Relaxed crystal structures

TiPt6In (Fm-3m), relaxed in r2SCAN:
{"group": "Fm-3m", "cell": {"a": 7.944}, "sites": [["In", "4a", 0, 0, 0], ["Ti", "4b", 0.5, 0.5, 0.5], ["Pt", "24d", 0, 0.25, 0.25]]}

HfTiPd6 (Fm-3m), relaxed in r2SCAN:
{"group": "Fm-3m", "cell": {"a": 7.893}, "sites": [["Hf", "4a", 0, 0, 0], ["Ti", "4b", 0.5, 0.5, 0.5], ["Pd", "24d", 0, 0.25, 0.25]]}

Ni6GeSb (Fm-3m), relaxed in r2SCAN:
{"group": "Fm-3m", "cell": {"a": 7.246}, "sites": [["Ge", "4a", 0, 0, 0], ["Sb", "4b", 0.5, 0.5, 0.5], ["Ni", "24d", 0, 0.25, 0.25]]}
